Relaxed crystal structures

V4C3H (R-3m), relaxed in r2SCAN:
{"group": "R-3m", "cell": {"a": 2.909, "c": 28.302}, "sites": [["V", "6c", 0, 0, 0.1237], ["V", "6c", 0, 0, 0.3769], ["C", "3a", 0, 0, 0], ["C", "6c", 0, 0, 0.2471], ["H", "3b", 0, 0, 0.5]]}
